Relaxed structures: Rb2CdPbTe4

The Pb and Cd atoms of Rb2CdPbTe4 were arranged in different patterns on the sites that they share. All patterns used one cell of 16 atoms with 4 of these sites, and the atoms and the lattice relaxed.

Rb2CdPbTe4 (P4/nbm), relaxed in PBEsol (VASP):
{"group": "P4/nbm", "origin": 2, "cell": {"a": 8.732, "c": 7.396}, "sites": [["Cd", "2c", 0.25, 0.75, 0], ["Pb", "2d", 0.25, 0.75, 0.5], ["Rb", "2a", 0.25, 0.25, 0], ["Rb", "2b", 0.25, 0.25, 0.5], ["Te", "8m", 0.0715, 0.5715, 0.7528]]}

Rb2CdPbTe4 (P42/mcm), unstable to distortion according to a learned potential, relaxed in PBEsol (VASP):
{"group": "P4_2/mcm", "cell": {"a": 8.748, "c": 7.212}, "sites": [["Cd", "2d", 0.5, 0.5, 0.25], ["Pb", "2b", 0, 0, 0.25], ["Rb", "4e", 0, 0.5, 0.25], ["Te", "4i", 0.3188, 0.3188, 0], ["Te", "4j", 0.188, 0.188, 0.5]]}
